Relaxed structures from a DFT study of interstitial H in amorphous In-Zn oxide (In:Zn = 1:5)

They can include metastable forms and reference structures, such as a clean host or a free molecule. Learned potentials proposed many of the starting structures, and made any amorphous part.

A periodic cell (HIn12O78Zn60, charge +1), relaxed in r2SCAN:
151
Lattice="12.3083 0 0 0 12.3083 0 0 0 12.3083" pbc="T T T"
O 2.907 5.026 0.103
O 5.659 7.134 0.055
O 1.373 9.622 0.094
O 0.412 0.309 0.248
O 11.133 3.174 0.211
Zn 7.567 6.365 0.281
Zn 5.745 12.246 0.301
Zn 6.359 3.01 0.388
Zn 8.409 11.476 0.458
O 9.674 5.611 0.605
Zn 9.513 2.071 0.771
O 0.361 6.593 0.916
O 3.219 8.075 1.033
O 3.09 1.433 1.209
H 10.062 7.235 1.24
Zn 3.007 10.046 1.209
Zn 11.279 11.687 1.202
O 4.929 3.922 1.307
O 4.77 10.832 1.333
Zn 3.048 3.389 1.359
O 10.272 8.195 1.369
In 0.172 8.588 1.527
O 7.893 2.858 1.571
In 11.697 4.878 1.68
In 2.297 6.249 1.686
Zn 4.965 7.656 1.79
Zn 1.443 0.558 1.869
Zn 8.656 4.572 2.021
O 10.22 0.793 2.1
O 6.098 0.646 2.18
O 8.269 10.716 2.238
O 1.518 4.262 2.322
O 7.248 5.868 2.353
O 11.627 10.238 2.46
Zn 6.374 10.531 2.463
O 2.428 11.271 2.667
In 4.21 0.132 2.826
O 10.265 3.847 2.873
Zn 5.515 4.876 2.869
Zn 9.711 9.46 2.923
O 4.067 6.247 2.971
O 6.088 8.632 3.01
Zn 6.916 2.131 3.123
Zn 11.102 2.055 3.315
O 1.383 8.146 3.26
Zn 8.99 12.196 3.317
O 0.381 0.887 3.5
Zn 7.414 7.329 3.57
O 11.979 5.64 3.825
Zn 2.025 9.91 4.017
Zn 11.918 11.361 4.05
O 5.819 3.406 4.164
Zn 1.319 4.487 4.258
O 8.054 1.144 4.424
Zn 3.135 7.164 4.386
O 8.927 8.279 4.386
O 5.568 11.219 4.437
O 10.076 11.033 4.46
Zn 10.591 4.62 4.694
Zn 0.31 7.238 4.657
Zn 5.406 9.255 4.691
O 3.613 0.916 4.811
O 3.461 8.97 4.918
O 10.876 2.671 5.169
In 1.568 0.953 5.274
O 1.113 11.137 5.317
O 1.99 6.001 5.374
Zn 4.679 2.466 5.545
O 1.528 3.052 5.499
O 6.784 6.319 5.458
Zn 7.049 12.162 5.455
Zn 9.131 2.121 5.681
Zn 6.423 4.432 5.739
O 11.759 8.539 5.789
Zn 8.562 6.919 5.867
In 9.729 9.66 5.956
Zn 4.484 11.883 5.996
O 9.989 5.64 6.238
O 5.822 1.113 6.547
Zn 12.233 2.811 6.548
O 7.956 3.538 6.516
O 5.654 8.768 6.53
O 7.963 10.88 6.608
O 4.621 4.054 6.736
Zn 0.531 9.933 6.794
Zn 2.954 5.151 6.859
Zn 3.707 8.892 6.865
Zn 11.014 7.198 7.027
Zn 5.837 6.927 7.07
O 0.956 1.204 7.417
O 9.223 8.084 7.354
O 11.077 10.72 7.391
O 9.229 1.365 7.495
O 3.702 6.936 7.624
Zn 6.456 10.103 7.638
Zn 7.26 1.97 7.7
Zn 9.311 11.807 7.741
O 4.565 11.09 7.766
O 11.166 3.575 7.933
In 9.226 4.428 7.883
O 2.139 9.421 7.85
O 0.1 6.815 8.198
O 1.918 4.306 8.389
Zn 1.883 7.552 8.395
Zn 5.096 0.554 8.512
Zn 0.06 4.92 8.504
Zn 0.188 12.218 8.572
Zn 2.004 2.345 8.653
Zn 4.745 3.661 8.725
Zn 10.381 2.03 8.935
O 6.492 6.641 8.881
O 6.911 0.478 9.139
O 3.853 1.889 9.075
O 6.612 3.252 9.074
In 8.457 7.775 9.34
O 7.021 9.398 9.333
Zn 11.016 9.91 9.278
Zn 3.252 10.419 9.258
O 9.069 5.738 9.49
Zn 4.534 6.919 9.456
O 9.426 11.094 9.517
O 0.411 10.715 9.654
Zn 7.058 4.989 9.816
O 9.156 3.129 9.944
O 11.573 1.04 10.002
O 4.227 5.074 10.04
Zn 7.556 11.203 9.984
O 10.573 8.277 10.199
O 4.163 8.762 10.242
O 1.765 7.05 10.313
Zn 12.067 7.08 10.273
Zn 7.449 1.922 10.434
In 2.071 4.865 10.541
O 12.082 5.106 10.489
O 3.009 11.703 10.704
O 1.802 2.636 10.76
Zn 10.219 12.261 10.851
In 10.119 4.574 11.126
In 3.477 1.371 11.217
In 6.089 8.888 11.236
Zn 1.156 11.248 11.325
O 8.073 7.973 11.482
Zn 2.645 8.292 11.478
O 5.568 1.571 11.6
Zn 0.102 2.031 11.553
O 8.658 0.879 11.744
O 6.891 4.71 11.702
O 6.818 10.817 11.768
Zn 9.733 8.927 11.889
Zn 4.892 5.255 11.988
O 10.176 10.789 12.182

A periodic cell (In12O78Zn60), relaxed in r2SCAN:
150
Lattice="12.3083 0 0 0 12.3083 0 0 0 12.3083" pbc="T T T"
O 5.701 7.137 0.024
O 1.43 9.633 0.03
O 2.922 5.076 0.083
O 0.454 0.353 0.178
O 11.125 3.176 0.171
Zn 7.633 6.366 0.244
Zn 5.775 12.266 0.256
Zn 6.353 3.005 0.384
Zn 8.435 11.447 0.4
O 9.611 5.548 0.513
Zn 9.525 2.077 0.737
O 0.356 6.674 0.817
O 3.263 8.105 1.007
O 3.07 1.467 1.172
Zn 3.019 10.076 1.188
Zn 11.306 11.706 1.158
Zn 3.007 3.428 1.338
O 4.913 3.914 1.289
O 4.794 10.861 1.263
O 7.903 2.852 1.546
O 10.364 8.404 1.538
In 0.129 8.679 1.512
In 11.593 5.06 1.631
In 2.268 6.314 1.65
Zn 1.433 0.48 1.848
Zn 4.989 7.632 1.758
Zn 8.63 4.577 1.986
O 6.098 0.724 2.124
O 10.253 0.819 2.078
O 8.205 10.759 2.201
O 1.499 4.342 2.282
O 7.221 5.854 2.355
Zn 6.332 10.516 2.419
O 12.237 10.556 2.368
O 2.546 11.325 2.674
In 4.241 0.215 2.784
O 10.262 3.906 2.837
Zn 5.486 4.869 2.851
O 4.061 6.257 2.949
Zn 9.529 9.386 2.91
O 6.078 8.626 2.998
Zn 6.952 2.147 3.116
Zn 11.145 2.133 3.246
O 1.405 8.126 3.211
Zn 9.019 12.194 3.255
O 0.413 0.975 3.487
Zn 7.36 7.285 3.602
O 11.958 5.692 3.793
Zn 1.969 9.954 3.938
Zn 11.92 11.438 4.031
O 5.835 3.409 4.149
Zn 1.31 4.531 4.207
Zn 3.116 7.21 4.334
O 10.104 10.874 4.268
O 8.1 1.131 4.39
O 5.587 11.245 4.401
O 8.819 8.282 4.452
Zn 0.311 7.275 4.621
Zn 10.576 4.668 4.662
Zn 5.376 9.285 4.656
O 3.632 0.953 4.801
O 3.426 9.021 4.882
O 10.892 2.72 5.124
In 1.588 1.001 5.251
O 1.987 6.036 5.346
O 1.117 11.186 5.309
Zn 7.064 12.171 5.42
Zn 4.687 2.482 5.535
O 1.552 3.112 5.474
O 6.765 6.317 5.478
Zn 9.159 2.146 5.634
Zn 6.424 4.434 5.729
O 11.769 8.553 5.774
Zn 8.529 6.939 5.923
In 9.748 9.658 5.924
Zn 4.496 11.898 5.959
O 9.98 5.663 6.228
O 5.847 1.126 6.514
Zn 12.252 2.871 6.504
O 7.972 3.542 6.478
O 5.641 8.785 6.494
O 7.992 10.89 6.565
O 4.62 4.071 6.715
Zn 2.945 5.167 6.817
Zn 3.69 8.903 6.82
Zn 0.539 9.969 6.771
Zn 11.025 7.208 7.013
Zn 5.81 6.948 7.073
O 11.069 10.725 7.349
O 0.965 1.246 7.389
O 9.252 1.367 7.435
O 9.25 8.105 7.374
O 3.702 6.952 7.604
Zn 6.479 10.099 7.599
Zn 7.283 1.977 7.668
O 4.588 11.109 7.732
Zn 9.335 11.814 7.709
O 2.146 9.441 7.83
O 11.179 3.604 7.897
In 9.223 4.433 7.866
O 0.095 6.847 8.205
O 1.923 4.336 8.36
Zn 1.88 7.575 8.379
Zn 5.105 0.572 8.486
Zn 0.064 4.951 8.493
Zn 2.017 2.377 8.631
Zn 0.219 12.254 8.551
Zn 4.753 3.677 8.702
Zn 10.41 2.028 8.867
O 6.495 6.672 8.876
O 3.865 1.908 9.046
O 6.627 3.278 9.03
O 6.926 0.497 9.1
Zn 3.286 10.431 9.226
O 7.05 9.413 9.299
Zn 11.016 9.926 9.304
Zn 4.534 6.934 9.446
In 8.509 7.804 9.366
O 9.069 5.748 9.47
O 9.45 11.13 9.49
O 0.414 10.739 9.612
Zn 7.046 5.016 9.8
O 9.163 3.125 9.855
Zn 7.58 11.22 9.943
O 11.59 1.068 9.964
O 4.24 5.084 10.017
O 4.19 8.781 10.214
O 1.794 7.063 10.289
Zn 12.093 7.092 10.326
O 10.603 8.297 10.26
Zn 7.454 1.94 10.402
In 2.088 4.885 10.521
O 12.096 5.112 10.472
O 3.022 11.736 10.642
O 1.819 2.67 10.726
Zn 10.25 12.286 10.837
In 10.127 4.539 11.072
In 3.477 1.391 11.207
In 6.117 8.899 11.212
Zn 1.177 11.26 11.29
Zn 0.121 2.066 11.534
O 8.104 8.008 11.484
Zn 2.668 8.318 11.454
O 5.577 1.589 11.555
O 8.663 0.894 11.706
O 6.881 4.705 11.68
O 6.833 10.837 11.716
Zn 4.906 5.267 11.98
Zn 9.818 8.813 12.056
O 10.207 10.808 12.155

A periodic cell (HIn12O78Zn60, net moment 1 μB), relaxed in r2SCAN:
151
Lattice="12.3083 0 0 0 12.3083 0 0 0 12.3083" pbc="T T T"
O 5.616 7.046 0.025
O 0.412 0.206 0.117
O 2.844 4.907 0.05
Zn 9.83 8.251 0.097
Zn 7.514 6.194 0.199
Zn 8.559 10.932 0.218
Zn 6.135 12.293 0.289
O 9.558 5.515 0.394
Zn 6.316 2.881 0.564
Zn 9.406 1.871 0.802
Zn 11.23 11.549 0.924
Zn 3.257 10.143 1.013
O 3.082 1.358 1.066
O 0.471 6.798 1.113
O 3.113 8.033 1.12
O 4.931 3.961 1.339
O 4.934 10.924 1.334
Zn 3.113 3.268 1.412
Zn 1.425 0.477 1.743
O 7.921 2.796 1.65
In 2.356 6.041 1.717
In 0.758 8.792 1.675
Zn 4.964 7.63 1.764
O 10.397 0.716 2.044
Zn 8.655 4.495 1.961
In 11.095 5.94 1.958
O 9.827 7.761 2.015
O 6.006 0.938 2.079
O 8.358 10.638 2.147
O 7.304 5.838 2.333
O 11.748 10.239 2.316
Zn 6.472 10.458 2.449
O 1.863 4.185 2.53
O 2.484 11.223 2.556
In 4.219 0.178 2.693
O 10.379 4.069 2.753
Zn 5.545 4.939 2.89
Zn 7.97 7.56 2.921
O 6.241 8.543 2.885
O 4.12 6.305 3.009
Zn 9.912 9.503 2.96
Zn 11.253 2.21 3.064
Zn 9.066 12.169 3.157
Zn 6.939 2.164 3.251
O 0.489 0.96 3.398
O 1.427 8.32 3.6
O 12.057 5.829 3.89
Zn 12.009 11.452 3.904
Zn 2.21 10.073 4.135
O 5.805 3.466 4.186
O 8.133 1.054 4.324
Zn 1.364 4.579 4.304
Zn 3.101 7.306 4.331
O 10.187 11.014 4.318
O 5.742 11.134 4.345
O 8.726 8.525 4.478
Zn 10.66 4.648 4.644
Zn 5.669 9.107 4.644
O 3.619 0.863 4.721
O 3.685 9.079 4.906
O 10.955 2.687 4.989
Zn 0.335 7.281 5.032
In 1.567 1.046 5.247
O 1.143 11.238 5.296
O 2.049 6.1 5.398
Zn 7.123 12.139 5.411
Zn 4.622 2.428 5.484
Zn 9.261 2.036 5.556
O 1.528 3.128 5.553
Zn 8.528 7.114 5.723
Zn 6.359 4.357 5.836
Zn 4.545 11.767 5.816
O 9.986 5.834 5.946
In 9.784 9.79 5.945
O 11.719 8.684 5.987
O 7.984 3.353 6.297
O 5.806 1.067 6.443
Zn 12.176 2.854 6.525
O 7.192 5.947 6.508
O 5.788 8.604 6.494
O 8.014 10.915 6.62
O 4.503 4 6.675
Zn 3.789 8.853 6.837
Zn 2.876 5.153 6.876
Zn 0.531 10.111 6.859
O 11.073 11.022 7.24
O 0.849 1.224 7.365
O 9.206 1.301 7.373
In 8.998 4.771 7.411
Zn 5.84 6.922 7.422
O 9.168 8.172 7.353
Zn 7.291 1.933 7.585
Zn 11.027 7.716 7.595
Zn 6.548 10.014 7.551
O 4.632 10.977 7.621
O 10.953 3.769 7.732
O 0.276 6.712 7.729
O 3.725 6.931 7.684
O 2.176 9.429 7.815
Zn 9.335 11.785 7.841
Zn 5.037 0.498 8.331
O 1.801 4.268 8.374
Zn 12.248 4.996 8.422
Zn 1.827 7.593 8.4
Zn 12.161 12.223 8.468
Zn 1.929 2.281 8.606
Zn 4.654 3.623 8.634
Zn 10.239 2.269 8.682
O 6.566 3.351 8.832
O 3.822 1.837 8.982
O 6.815 0.502 9.087
Zn 3.339 10.358 9.186
O 6.397 6.785 9.32
O 7.126 9.395 9.276
O 8.977 5.527 9.373
In 8.517 7.702 9.353
Zn 4.347 6.829 9.578
O 10.697 8.139 9.584
O 0.263 10.728 9.612
O 9.388 11.343 9.699
O 11.409 1.185 9.786
Zn 7.028 4.97 9.797
O 4.129 4.957 10.015
Zn 7.453 11.227 9.953
Zn 10.843 10.085 10.13
O 8.978 2.664 10.169
Zn 7.072 2.067 10.314
O 1.683 7.012 10.309
O 4.127 8.716 10.251
O 11.982 5.076 10.413
In 1.966 4.754 10.502
Zn 12.006 7.038 10.609
O 3.095 11.673 10.576
Zn 9.708 0.735 10.668
O 1.765 2.529 10.685
In 3.502 1.329 11.137
In 10.062 4.306 11.056
In 6.144 8.69 11.074
Zn 1.239 11.268 11.134
Zn 0.047 1.901 11.417
O 8.175 7.833 11.486
Zn 2.644 8.216 11.489
O 5.575 1.587 11.558
O 6.812 4.533 11.662
O 6.786 10.624 11.709
Zn 4.851 5.124 11.947
H 11.392 7.822 11.949
O 8.382 0.539 12.057
O 10.299 10.191 12.099
O 10.901 2.804 12.274
O 1.619 9.742 12.3

A periodic cell (HIn12O78Zn60, net moment 1 μB), relaxed in HSE06:
151
Lattice="12.3083 0 0 0 12.3083 0 0 0 12.3083" pbc="T T T"
H 0.231 5.936 0.014
O 5.492 7.069 0.038
Zn 9.826 8.33 0.006
O 2.781 4.885 0.081
O 0.41 0.259 0.165
Zn 8.506 10.912 0.24
Zn 6.267 0.074 0.3
Zn 7.438 6.244 0.256
O 9.486 5.517 0.408
Zn 6.313 2.998 0.523
Zn 9.368 1.877 0.836
O 0.29 6.513 0.795
Zn 11.237 11.604 1.016
O 3.071 1.379 1.096
O 2.922 7.911 1.101
O 4.851 10.933 1.199
O 4.903 3.977 1.371
Zn 3.093 3.294 1.467
O 7.86 2.793 1.655
In 2.271 6.047 1.729
Zn 1.402 0.547 1.805
Zn 4.835 7.703 1.757
In 1.474 9.439 1.76
O 9.82 7.831 1.919
Zn 8.564 4.5 1.987
In 10.937 5.996 1.955
O 10.373 0.76 2.096
O 6.023 0.757 2.175
O 8.338 10.62 2.166
O 11.939 10.272 2.306
O 7.283 5.901 2.352
Zn 6.413 10.519 2.389
In 4.142 0.083 2.589
O 1.808 4.225 2.553
O 2.38 11.207 2.673
O 10.287 4.122 2.794
O 6.184 8.598 2.822
Zn 5.526 4.985 2.903
Zn 7.943 7.667 2.9
Zn 10.056 9.522 2.857
O 4.082 6.324 3.03
Zn 11.207 2.248 3.108
Zn 6.903 2.108 3.238
Zn 9.069 12.121 3.182
O 0.476 1.03 3.465
O 1.592 8.355 3.538
O 11.973 5.915 3.812
Zn 12.069 11.45 3.932
O 5.823 3.473 4.175
O 8.148 1.041 4.332
Zn 1.23 4.646 4.281
O 10.241 10.934 4.267
Zn 3.147 7.253 4.441
Zn 2.311 10.111 4.368
O 5.742 11.094 4.353
O 8.741 8.449 4.519
Zn 10.577 4.714 4.647
Zn 5.703 9.099 4.624
O 3.602 0.847 4.682
Zn 0.364 7.448 4.722
O 10.922 2.77 5.013
O 3.741 9.031 5.007
In 1.591 1.088 5.267
Zn 4.679 2.362 5.409
O 1.147 11.274 5.37
Zn 7.133 12.099 5.38
O 1.949 6.122 5.476
Zn 9.242 2.041 5.568
O 1.505 3.227 5.589
Zn 4.553 11.766 5.784
Zn 6.322 4.341 5.855
Zn 8.293 7.216 5.87
O 11.763 8.661 5.878
In 9.821 9.75 5.925
O 9.907 5.871 5.998
O 7.973 3.361 6.299
O 5.816 1.022 6.439
O 5.976 8.547 6.443
Zn 12.117 2.847 6.545
O 4.454 3.908 6.644
Zn 2.654 4.703 6.648
O 7.126 5.903 6.64
O 8.078 10.903 6.582
Zn 3.918 8.959 6.925
Zn 0.489 10.084 6.896
Zn 10.97 7.237 6.969
O 11.068 11.014 7.206
O 0.814 1.258 7.336
O 9.204 1.298 7.385
O 9.279 8.16 7.433
In 8.899 4.772 7.467
Zn 5.795 6.953 7.526
Zn 6.682 9.943 7.521
Zn 7.286 1.918 7.578
O 4.622 10.914 7.593
O 10.883 3.809 7.747
O 3.766 7.094 7.721
O 2.132 9.422 7.795
Zn 9.344 11.769 7.838
Zn 1.856 7.494 8.129
O 0.059 6.791 8.162
Zn 5.042 0.443 8.32
O 1.734 4.197 8.375
Zn 12.087 12.259 8.435
Zn 12.218 4.896 8.529
Zn 1.917 2.213 8.634
Zn 4.663 3.57 8.599
Zn 10.191 2.295 8.704
O 6.591 3.417 8.808
O 3.819 1.793 8.976
O 6.807 0.51 9.099
Zn 3.234 10.38 9.136
O 7.242 9.352 9.251
O 8.937 5.597 9.396
In 8.749 7.78 9.44
O 6.15 6.832 9.455
Zn 4.145 6.677 9.585
O 0.272 10.8 9.601
O 9.395 11.365 9.713
O 11.377 1.214 9.791
Zn 6.961 5.065 9.828
O 4.092 4.793 10.049
Zn 7.455 11.211 9.957
Zn 12.153 7.09 10.144
O 8.957 2.706 10.198
O 1.925 6.928 10.184
Zn 7.046 2.116 10.279
Zn 10.891 10.201 10.281
O 10.643 8.201 10.436
In 1.982 4.67 10.511
O 12.028 5.104 10.548
O 4.122 9.079 10.489
O 3.159 11.768 10.589
Zn 9.653 0.762 10.678
O 1.747 2.494 10.693
In 6.164 8.588 10.966
In 10.034 4.339 11.099
Zn 1.191 11.399 11.122
In 3.539 1.445 11.157
Zn 12.304 1.919 11.435
O 8.097 7.815 11.501
Zn 2.604 8.147 11.493
O 5.585 1.648 11.577
O 6.771 4.593 11.676
O 6.754 10.604 11.672
Zn 4.792 5.167 11.995
Zn 3.83 10.503 11.99
O 8.339 0.545 12.09
O 1.855 9.873 12.108
O 10.299 10.296 12.214
O 10.854 2.822 12.292

A periodic cell (HIn12O78Zn60, charge -1), relaxed in r2SCAN:
151
Lattice="12.3083 0 0 0 12.3083 0 0 0 12.3083" pbc="T T T"
O 2.847 4.897 0.044
O 5.644 7.038 0.02
O 1.616 9.728 0.015
O 0.417 0.205 0.125
Zn 9.882 8.26 0.092
Zn 7.546 6.196 0.187
Zn 8.548 10.943 0.209
Zn 6.123 12.291 0.286
O 9.561 5.502 0.401
Zn 6.327 2.886 0.557
Zn 9.407 1.873 0.793
Zn 11.232 11.545 0.929
Zn 3.256 10.109 1.044
O 3.089 1.34 1.062
O 3.136 8.016 1.107
O 0.517 6.743 1.175
O 4.943 3.966 1.332
O 4.932 10.913 1.339
Zn 3.137 3.246 1.404
O 7.923 2.793 1.654
In 2.391 6.01 1.735
In 0.729 8.752 1.677
Zn 1.432 0.466 1.75
Zn 4.982 7.624 1.751
O 10.392 0.718 2.039
Zn 8.668 4.489 1.958
In 11.104 5.942 1.98
O 9.837 7.751 2.03
O 6.001 0.936 2.078
O 8.356 10.649 2.143
O 7.314 5.827 2.337
O 11.75 10.23 2.323
Zn 6.478 10.448 2.439
O 1.91 4.148 2.548
O 2.49 11.22 2.567
In 4.227 0.159 2.706
O 10.395 4.055 2.746
Zn 5.561 4.934 2.89
Zn 7.979 7.55 2.919
O 6.244 8.54 2.882
O 4.146 6.308 3.012
Zn 9.903 9.5 2.965
Zn 11.255 2.2 3.063
Zn 6.934 2.163 3.248
Zn 9.067 12.171 3.16
O 0.486 0.949 3.398
O 1.426 8.312 3.606
O 12.066 5.807 3.926
Zn 12.004 11.436 3.918
Zn 2.189 10.061 4.137
O 5.795 3.457 4.185
O 8.129 1.058 4.324
Zn 1.372 4.569 4.304
Zn 3.103 7.318 4.314
O 10.178 11.018 4.324
O 5.735 11.14 4.34
O 8.697 8.546 4.468
Zn 10.659 4.624 4.642
Zn 5.674 9.107 4.639
O 3.615 0.856 4.728
O 3.688 9.09 4.902
O 10.953 2.664 4.992
Zn 0.344 7.24 5.111
In 1.56 1.044 5.25
O 1.145 11.243 5.301
O 2.093 6.083 5.378
Zn 7.118 12.144 5.411
Zn 4.613 2.42 5.488
Zn 9.252 2.037 5.566
O 1.521 3.12 5.559
Zn 8.499 7.122 5.711
Zn 6.341 4.35 5.839
Zn 4.539 11.756 5.822
O 9.937 5.818 5.898
O 11.72 8.716 5.956
In 9.779 9.774 5.95
O 7.972 3.352 6.304
O 5.802 1.064 6.447
Zn 12.172 2.855 6.533
O 7.162 5.942 6.5
O 5.78 8.611 6.492
O 8.011 10.927 6.617
O 4.493 3.985 6.682
Zn 3.779 8.841 6.832
Zn 2.873 5.155 6.885
Zn 0.52 10.112 6.857
O 11.075 11.04 7.234
O 9.124 8.16 7.316
O 0.847 1.225 7.371
O 9.201 1.308 7.382
In 8.986 4.79 7.399
Zn 5.846 6.936 7.436
Zn 6.559 10.01 7.545
Zn 7.287 1.938 7.596
O 0.305 6.689 7.591
Zn 11.042 7.743 7.598
O 4.628 10.978 7.626
O 10.947 3.784 7.724
O 3.727 6.93 7.68
O 2.171 9.424 7.812
Zn 9.34 11.788 7.834
Zn 5.031 0.496 8.334
O 1.802 4.265 8.379
Zn 12.245 5.03 8.398
Zn 1.791 7.586 8.383
Zn 12.159 12.221 8.476
Zn 1.922 2.286 8.611
Zn 4.646 3.625 8.642
Zn 10.241 2.285 8.681
O 6.559 3.36 8.842
O 3.817 1.835 8.986
O 6.807 0.514 9.094
Zn 3.331 10.349 9.187
O 6.393 6.807 9.335
In 8.568 7.734 9.34
O 7.136 9.406 9.271
O 8.973 5.536 9.364
Zn 4.333 6.836 9.573
O 10.697 8.188 9.55
O 0.272 10.734 9.622
O 9.385 11.357 9.695
O 11.406 1.196 9.784
Zn 7.031 4.989 9.792
O 4.122 4.965 10.014
Zn 7.454 11.236 9.953
Zn 10.844 10.09 10.137
O 8.979 2.677 10.167
Zn 7.075 2.076 10.323
O 1.664 7.024 10.291
O 4.127 8.716 10.257
O 11.972 5.11 10.387
In 1.947 4.77 10.502
Zn 11.967 7.087 10.643
O 3.094 11.669 10.575
Zn 9.703 0.742 10.662
O 1.762 2.533 10.69
In 10.071 4.317 11.048
In 3.495 1.325 11.137
In 6.164 8.672 11.053
Zn 1.243 11.254 11.15
Zn 0.046 1.893 11.418
O 8.207 7.841 11.481
Zn 2.632 8.21 11.487
O 5.567 1.591 11.56
O 6.822 4.532 11.656
O 6.775 10.623 11.703
Zn 4.858 5.128 11.938
O 8.361 0.559 12.045
H 11.451 7.84 12.024
O 10.288 10.226 12.107
O 10.903 2.809 12.267

A periodic cell (HIn12O78Zn60, charge -1), relaxed in HSE06:
151
Lattice="12.3083 0 0 0 12.3083 0 0 0 12.3083" pbc="T T T"
O 2.837 4.904 0.035
O 5.642 7.048 0.006
O 1.622 9.72 0.029
O 0.414 0.199 0.128
Zn 9.875 8.259 0.084
Zn 7.538 6.193 0.175
Zn 8.538 10.953 0.223
Zn 6.1 12.283 0.282
O 9.574 5.497 0.386
Zn 6.31 2.88 0.569
Zn 9.391 1.865 0.8
Zn 11.231 11.541 0.935
O 3.082 1.35 1.063
O 3.148 8.017 1.109
Zn 3.26 10.095 1.073
O 0.517 6.75 1.19
O 4.932 3.972 1.326
Zn 3.124 3.26 1.396
O 4.931 10.925 1.352
Zn 1.431 0.465 1.748
O 7.914 2.797 1.659
In 2.393 6.018 1.715
Zn 4.995 7.61 1.749
In 0.717 8.752 1.667
Zn 8.668 4.493 1.934
O 10.386 0.719 2.044
In 11.104 5.951 1.973
O 9.837 7.744 2.022
O 5.984 0.945 2.084
O 8.349 10.654 2.153
O 7.313 5.834 2.322
O 11.753 10.223 2.323
O 1.913 4.176 2.54
Zn 6.47 10.453 2.464
O 2.5 11.229 2.572
In 4.214 0.178 2.688
O 10.396 4.074 2.726
Zn 5.559 4.93 2.884
Zn 7.976 7.557 2.914
O 6.239 8.541 2.891
O 4.136 6.304 3
Zn 9.9 9.496 2.965
Zn 11.251 2.201 3.063
Zn 9.08 12.162 3.175
Zn 6.936 2.155 3.253
O 0.485 0.946 3.4
O 1.425 8.322 3.586
O 12.059 5.813 3.911
Zn 12.006 11.432 3.917
Zn 2.197 10.059 4.133
O 5.806 3.464 4.191
O 8.13 1.051 4.331
Zn 1.374 4.578 4.299
Zn 3.091 7.313 4.3
O 10.186 11.005 4.333
O 5.744 11.132 4.359
O 8.717 8.536 4.467
Zn 10.658 4.629 4.623
Zn 5.658 9.11 4.647
O 3.614 0.86 4.717
O 3.679 9.076 4.908
O 10.934 2.671 4.98
Zn 0.338 7.252 5.078
In 1.566 1.041 5.237
O 1.155 11.248 5.293
O 2.083 6.091 5.381
Zn 7.125 12.139 5.422
Zn 4.62 2.424 5.48
O 1.506 3.105 5.531
Zn 9.242 2.04 5.575
Zn 8.514 7.126 5.724
Zn 4.548 11.77 5.82
Zn 6.346 4.346 5.857
O 9.934 5.81 5.887
O 11.723 8.71 5.962
In 9.786 9.767 5.95
O 7.979 3.359 6.33
O 5.803 1.065 6.448
Zn 12.164 2.836 6.514
O 7.165 5.946 6.491
O 5.776 8.614 6.499
O 8.023 10.914 6.617
O 4.491 3.983 6.684
Zn 3.777 8.832 6.836
Zn 0.527 10.112 6.844
Zn 2.878 5.168 6.887
O 11.077 11.03 7.232
O 9.133 8.166 7.325
O 0.853 1.222 7.355
O 9.2 1.304 7.386
In 9.001 4.801 7.388
Zn 5.861 6.941 7.434
Zn 6.566 10.004 7.548
Zn 7.291 1.94 7.611
O 0.296 6.695 7.646
Zn 11.051 7.761 7.618
O 4.63 10.987 7.628
O 10.952 3.786 7.708
O 3.728 6.93 7.686
O 2.174 9.426 7.819
Zn 9.345 11.782 7.83
Zn 5.041 0.497 8.336
O 1.806 4.262 8.385
Zn 12.248 5.017 8.411
Zn 1.796 7.59 8.398
Zn 12.149 12.226 8.477
Zn 1.924 2.284 8.605
Zn 4.641 3.618 8.647
Zn 10.234 2.3 8.673
O 6.549 3.352 8.852
O 3.814 1.827 8.989
O 6.81 0.507 9.103
Zn 3.346 10.354 9.187
O 8.975 5.539 9.341
O 6.397 6.801 9.33
In 8.57 7.728 9.339
O 7.146 9.401 9.276
Zn 4.347 6.835 9.57
O 10.683 8.19 9.571
O 0.264 10.748 9.632
O 9.388 11.369 9.695
O 11.404 1.212 9.769
Zn 7.047 4.981 9.789
O 4.118 4.965 10.016
Zn 7.465 11.231 9.968
Zn 10.84 10.096 10.147
O 8.98 2.697 10.161
Zn 7.066 2.072 10.327
O 1.674 7.014 10.305
O 4.14 8.717 10.263
O 11.971 5.096 10.398
In 1.956 4.769 10.496
Zn 9.696 0.759 10.648
Zn 11.971 7.077 10.636
O 3.092 11.678 10.576
O 1.771 2.534 10.695
In 6.174 8.669 11.044
In 3.487 1.323 11.13
In 10.083 4.305 11.056
Zn 1.249 11.242 11.158
Zn 0.046 1.881 11.409
O 8.203 7.832 11.468
Zn 2.643 8.21 11.491
O 5.547 1.586 11.564
O 6.821 4.525 11.652
O 6.77 10.611 11.708
Zn 4.862 5.126 11.932
O 8.356 0.562 12.033
H 11.461 7.831 12.037
O 10.274 10.229 12.116
O 10.889 2.784 12.253
